Relaxed structures from a DFT study of trifluoroacetylacetone (enol) adsorbed on Ir(111), with a quarter layer of O in fcc hollows (2×2)

They can include metastable forms and reference structures, such as a clean host or a free molecule. Learned potentials proposed many of the starting structures, and made any amorphous part.

A slab (C5F3H5Ir64O6), relaxed in r2SCAN+rVV10 with the first 32 atoms held:
83
Lattice="10.8437 0 0 -5.4218 9.3909 0 0 0 29" pbc="T T F"
Ir 0 1.565 5
Ir 2.711 1.565 5
Ir 5.422 1.565 5
Ir 8.133 1.565 5
Ir -1.355 3.913 5
Ir 1.355 3.913 5
Ir 4.066 3.913 5
Ir 6.777 3.913 5
Ir -2.711 6.261 5
Ir 0 6.261 5
Ir 2.711 6.261 5
Ir 5.422 6.261 5
Ir -4.066 8.608 5
Ir -1.355 8.608 5
Ir 1.355 8.608 5
Ir 4.066 8.608 5
Ir 1.355 0.783 7.213
Ir 4.066 0.783 7.213
Ir 6.777 0.783 7.213
Ir 9.488 0.783 7.213
Ir 0 3.13 7.213
Ir 2.711 3.13 7.213
Ir 5.422 3.13 7.213
Ir 8.133 3.13 7.213
Ir -1.355 5.478 7.213
Ir 1.355 5.478 7.213
Ir 4.066 5.478 7.213
Ir 6.777 5.478 7.213
Ir -2.711 7.826 7.213
Ir 0 7.826 7.213
Ir 2.711 7.826 7.213
Ir 5.422 7.826 7.213
Ir 5.427 0 9.367
Ir -1.351 2.349 9.378
Ir 1.362 2.343 9.401
Ir 6.78 2.345 9.424
Ir 4.073 2.35 9.382
Ir 0.001 4.692 9.379
Ir 2.721 4.693 9.377
Ir 5.424 4.692 9.421
Ir 8.132 4.687 9.406
Ir -4.066 7.043 9.431
Ir -1.352 7.045 9.416
Ir 1.361 7.043 9.372
Ir 4.065 7.046 9.411
Ir -5.41 9.382 9.393
Ir -2.72 9.381 9.408
Ir 2.714 9.389 9.372
Ir -1.356 3.91 11.548
Ir 0.053 1.602 11.626
Ir 2.663 1.597 11.637
Ir 5.458 1.569 11.621
Ir 8.098 1.576 11.621
Ir 1.359 3.858 11.633
Ir 4.069 3.911 11.557
Ir 6.774 3.911 11.603
Ir -2.658 6.261 11.568
Ir -0.011 6.287 11.62
Ir 2.729 6.282 11.611
Ir 5.396 6.26 11.617
Ir -4.063 8.581 11.618
Ir -1.319 8.582 11.614
Ir 1.355 8.611 11.559
Ir 4.023 8.579 11.596
O 4.053 0.793 12.878
O 9.51 0.797 12.867
O 1.361 5.46 12.878
O 6.844 4.161 13.64
O -2.781 6.125 13.723
C 5.586 6.237 13.742
O -4.323 8.448 13.766
H -2.864 7.055 14.009
C 6.822 5.39 14.13
H 4.718 5.735 14.174
C 5.62 7.649 14.163
H 3.612 7.832 14.813
C 4.609 8.142 15.137
H 4.654 9.223 15.235
C 6.965 5.277 15.672
F 8.001 4.529 16.024
H 4.79 7.658 16.102
F 5.858 4.76 16.215
F -3.701 6.51 16.213

A slab (C5F3H5Ir64O6), relaxed in r2SCAN+rVV10 with the first 32 atoms held:
83
Lattice="10.8437 0 0 -5.4218 9.3909 0 0 0 29" pbc="T T F"
Ir 0 1.565 5
Ir 2.711 1.565 5
Ir 5.422 1.565 5
Ir 8.133 1.565 5
Ir -1.355 3.913 5
Ir 1.355 3.913 5
Ir 4.066 3.913 5
Ir 6.777 3.913 5
Ir -2.711 6.261 5
Ir 0 6.261 5
Ir 2.711 6.261 5
Ir 5.422 6.261 5
Ir -4.066 8.608 5
Ir -1.355 8.608 5
Ir 1.355 8.608 5
Ir 4.066 8.608 5
Ir 1.355 0.783 7.213
Ir 4.066 0.783 7.213
Ir 6.777 0.783 7.213
Ir 9.488 0.783 7.213
Ir 0 3.13 7.213
Ir 2.711 3.13 7.213
Ir 5.422 3.13 7.213
Ir 8.133 3.13 7.213
Ir -1.355 5.478 7.213
Ir 1.355 5.478 7.213
Ir 4.066 5.478 7.213
Ir 6.777 5.478 7.213
Ir -2.711 7.826 7.213
Ir 0 7.826 7.213
Ir 2.711 7.826 7.213
Ir 5.422 7.826 7.213
Ir 1.356 2.348 9.399
Ir 4.07 2.349 9.382
Ir 6.784 2.347 9.397
Ir -1.353 2.36 9.409
Ir -2.701 4.689 9.393
Ir -0.007 4.689 9.405
Ir 2.718 4.69 9.377
Ir 5.423 4.69 9.382
Ir -4.063 7.046 9.378
Ir -1.35 7.039 9.394
Ir 1.361 7.047 9.378
Ir 4.072 7.04 9.402
Ir -5.415 9.389 9.376
Ir -2.711 9.389 9.382
Ir 0.008 9.387 9.38
Ir 2.711 9.387 9.38
Ir 0.058 1.581 11.612
Ir 2.659 1.595 11.632
Ir 5.473 1.593 11.632
Ir 8.068 1.589 11.627
Ir 6.763 3.835 11.621
Ir 1.37 3.854 11.616
Ir 4.069 3.913 11.559
Ir -2.655 6.317 11.602
Ir -0.05 6.309 11.619
Ir 2.765 6.289 11.635
Ir 5.365 6.293 11.63
Ir 4.068 8.54 11.633
Ir -4.066 8.607 11.559
Ir -1.354 8.553 11.631
Ir 1.359 8.607 11.56
Ir -1.35 3.912 11.655
O 4.067 0.782 12.847
O 9.479 0.776 12.842
O 1.345 5.483 12.847
O 6.794 5.464 12.833
O -1.53 4.225 13.779
H 1.04 3.213 14.237
H -0.207 1.996 14.447
H -2.829 5.607 14.369
C -0.847 3.982 14.815
C 0.189 2.923 14.866
O -2.862 6.161 15.18
H 0.542 2.758 15.882
C -1.078 4.766 15.989
C -1.993 5.768 16.074
H -0.468 4.572 16.858
F -1.919 7.903 17.049
C -2.124 6.611 17.333
F -3.356 6.492 17.848
F -1.246 6.248 18.274

A slab (C5F3H5Ir64O6), relaxed in r2SCAN+rVV10 with the first 32 atoms held:
83
Lattice="10.8437 0 0 -5.4218 9.3909 0 0 0 29" pbc="T T F"
Ir 0 1.565 5
Ir 2.711 1.565 5
Ir 5.422 1.565 5
Ir 8.133 1.565 5
Ir -1.355 3.913 5
Ir 1.355 3.913 5
Ir 4.066 3.913 5
Ir 6.777 3.913 5
Ir -2.711 6.261 5
Ir 0 6.261 5
Ir 2.711 6.261 5
Ir 5.422 6.261 5
Ir -4.066 8.608 5
Ir -1.355 8.608 5
Ir 1.355 8.608 5
Ir 4.066 8.608 5
Ir 1.355 0.783 7.213
Ir 4.066 0.783 7.213
Ir 6.777 0.783 7.213
Ir 9.488 0.783 7.213
Ir 0 3.13 7.213
Ir 2.711 3.13 7.213
Ir 5.422 3.13 7.213
Ir 8.133 3.13 7.213
Ir -1.355 5.478 7.213
Ir 1.355 5.478 7.213
Ir 4.066 5.478 7.213
Ir 6.777 5.478 7.213
Ir -2.711 7.826 7.213
Ir 0 7.826 7.213
Ir 2.711 7.826 7.213
Ir 5.422 7.826 7.213
Ir -1.354 2.349 9.371
Ir 1.363 2.341 9.373
Ir 4.074 2.341 9.369
Ir 6.776 2.344 9.385
Ir -2.7 4.69 9.373
Ir 0.002 4.696 9.376
Ir 2.719 4.708 9.407
Ir 5.418 4.695 9.375
Ir -4.066 7.046 9.37
Ir -1.348 7.046 9.389
Ir 1.375 7.046 9.442
Ir 4.07 7.054 9.427
Ir -2.709 9.381 9.378
Ir 0.027 9.376 9.401
Ir 2.713 9.386 9.41
Ir 5.417 9.381 9.39
Ir -1.348 3.915 11.543
Ir 0.086 1.595 11.602
Ir 2.654 1.583 11.613
Ir 5.491 1.596 11.625
Ir 8.055 1.649 11.601
Ir 1.355 3.769 11.604
Ir 4.078 3.877 11.55
Ir 6.772 3.863 11.63
Ir -2.671 6.292 11.631
Ir -0.125 6.314 11.62
Ir 5.432 6.25 11.601
Ir -1.362 8.544 11.627
Ir -4.061 8.598 11.56
Ir 2.825 6.238 11.693
Ir 1.376 8.612 11.712
Ir 4.1 8.509 11.789
O 1.255 5.385 12.714
O 4.052 0.792 12.83
O 9.5 0.915 12.777
O 6.806 5.463 12.872
O 3.244 6.57 13.685
C 3.42 7.937 13.726
C 2.092 8.668 13.834
H 7.601 0.341 14.033
H 1.869 6.407 14.506
C 1.049 8.075 14.61
F 5.593 7.672 14.692
H 5.337 0.487 14.794
O 1.051 6.826 14.931
C 4.387 8.215 14.892
H -1.017 8.373 14.991
F 9.978 0.118 15.175
C -0.062 8.865 15.183
F 3.872 7.64 16.009
H 0.083 8.886 16.268

A slab (C5F3H5Ir64O6), relaxed in rev-vdW-DF2 with the first 32 atoms held:
83
Lattice="10.9141 0 0 -5.4571 9.4519 0 0 0 29.1885" pbc="T T F"
Ir 0 1.575 5.033
Ir 2.729 1.575 5.033
Ir 5.457 1.575 5.033
Ir 8.186 1.575 5.033
Ir -1.364 3.938 5.033
Ir 1.364 3.938 5.033
Ir 4.092 3.938 5.033
Ir 6.821 3.938 5.033
Ir -2.729 6.302 5.033
Ir 0 6.302 5.033
Ir 2.729 6.302 5.033
Ir 5.457 6.302 5.033
Ir -4.092 8.664 5.033
Ir -1.364 8.664 5.033
Ir 1.364 8.664 5.033
Ir 4.092 8.664 5.033
Ir 1.364 0.788 7.26
Ir 4.092 0.788 7.26
Ir 6.821 0.788 7.26
Ir 9.55 0.788 7.26
Ir 0 3.15 7.26
Ir 2.729 3.15 7.26
Ir 5.457 3.15 7.26
Ir 8.186 3.15 7.26
Ir -1.364 5.514 7.26
Ir 1.364 5.514 7.26
Ir 4.092 5.514 7.26
Ir 6.821 5.514 7.26
Ir -2.729 7.877 7.26
Ir 0 7.877 7.26
Ir 2.729 7.877 7.26
Ir 5.457 7.877 7.26
Ir 5.461 0.001 9.429
Ir -1.361 2.364 9.439
Ir 4.099 2.365 9.443
Ir 0.001 4.724 9.44
Ir 2.737 4.724 9.438
Ir 1.369 7.089 9.434
Ir 2.731 9.451 9.435
Ir 1.371 2.359 9.466
Ir 6.824 2.362 9.489
Ir 5.46 4.725 9.482
Ir 8.182 4.719 9.467
Ir -1.361 7.091 9.48
Ir 4.09 7.092 9.475
Ir 6.819 7.089 9.492
Ir -5.445 9.443 9.454
Ir -2.739 9.442 9.468
Ir -1.363 3.936 11.621
Ir 4.095 3.937 11.63
Ir -2.674 6.301 11.643
Ir 1.364 8.668 11.634
Ir 0.051 1.612 11.697
Ir 2.684 1.606 11.71
Ir 5.492 1.58 11.693
Ir 8.154 1.586 11.691
Ir 1.368 3.887 11.705
Ir 6.819 3.938 11.679
Ir -0.008 6.326 11.692
Ir 2.744 6.321 11.683
Ir 5.431 6.299 11.695
Ir -4.09 8.637 11.693
Ir -1.329 8.64 11.686
Ir 4.051 8.637 11.671
O 4.08 0.798 12.966
O 9.572 0.807 12.953
O 1.371 5.495 12.967
O 6.908 4.189 13.722
O -2.804 6.186 13.814
C 5.625 6.26 13.835
O -4.338 8.474 13.868
H -2.943 7.136 14.063
C 6.872 5.424 14.219
C 5.641 7.679 14.237
H 4.751 5.747 14.259
H 3.625 7.761 14.956
C 4.612 8.187 15.191
H 4.572 9.281 15.184
C 7.018 5.295 15.772
F 8.077 4.555 16.118
H 4.883 7.83 16.201
F 5.91 4.742 16.309
F -3.744 6.531 16.336

A slab (C5F3H5Ir64O6), relaxed in vdW-DF2 with the first 32 atoms held:
83
Lattice="11.2731 0 0 -5.6365 9.7628 0 0 0 30.1484" pbc="T T F"
Ir 0 1.627 5.198
Ir 2.818 1.627 5.198
Ir 5.637 1.627 5.198
Ir 8.455 1.627 5.198
Ir -1.409 4.068 5.198
Ir 1.409 4.068 5.198
Ir 4.227 4.068 5.198
Ir 7.045 4.068 5.198
Ir -2.818 6.509 5.198
Ir 0 6.509 5.198
Ir 2.818 6.509 5.198
Ir 5.637 6.509 5.198
Ir -4.227 8.949 5.198
Ir -1.409 8.949 5.198
Ir 1.409 8.949 5.198
Ir 4.227 8.949 5.198
Ir 1.409 0.814 7.499
Ir 4.227 0.814 7.499
Ir 7.045 0.814 7.499
Ir 9.864 0.814 7.499
Ir 0 3.254 7.499
Ir 2.818 3.254 7.499
Ir 5.637 3.254 7.499
Ir 8.455 3.254 7.499
Ir -1.409 5.695 7.499
Ir 1.409 5.695 7.499
Ir 4.227 5.695 7.499
Ir 7.045 5.695 7.499
Ir -2.818 8.136 7.499
Ir 0 8.136 7.499
Ir 2.818 8.136 7.499
Ir 5.637 8.136 7.499
Ir 5.642 0.002 9.73
Ir 8.458 0.001 9.737
Ir -1.407 2.441 9.741
Ir 4.232 2.442 9.746
Ir 0.002 4.88 9.74
Ir 2.828 4.879 9.737
Ir 1.413 7.322 9.734
Ir 1.413 2.437 9.774
Ir 7.044 2.447 9.802
Ir 5.636 4.885 9.784
Ir 8.452 4.873 9.766
Ir -1.41 7.326 9.788
Ir 4.222 7.326 9.774
Ir 7.039 7.322 9.794
Ir -5.625 9.754 9.756
Ir -2.829 9.756 9.774
Ir -1.41 4.066 11.989
Ir 4.229 4.071 12.001
Ir -2.751 6.513 12.018
Ir 1.412 8.955 12.006
Ir 0.092 1.689 12.11
Ir 2.727 1.689 12.121
Ir 5.72 1.661 12.105
Ir 8.367 1.674 12.105
Ir 1.41 3.976 12.118
Ir 7.034 4.075 12.066
Ir 5.604 6.514 12.1
Ir -0.045 6.565 12.094
Ir 2.878 6.554 12.088
Ir -4.219 8.916 12.06
Ir -1.365 8.876 12.089
Ir 4.176 8.869 12.063
O 4.21 0.83 13.284
O 9.884 0.828 13.266
O 1.415 5.681 13.297
O 7.088 4.365 14.174
O -2.89 6.34 14.271
C 5.843 6.484 14.305
O -4.507 8.725 14.358
H -2.939 7.264 14.594
C 7.073 5.596 14.688
H 4.969 5.98 14.715
C 5.877 7.907 14.753
H 3.866 7.953 15.524
C 4.842 8.395 15.739
H 4.78 9.481 15.723
C 7.234 5.454 16.249
F 8.279 4.668 16.594
H 5.135 8.06 16.741
F 6.098 4.93 16.805
F -3.838 6.696 16.836
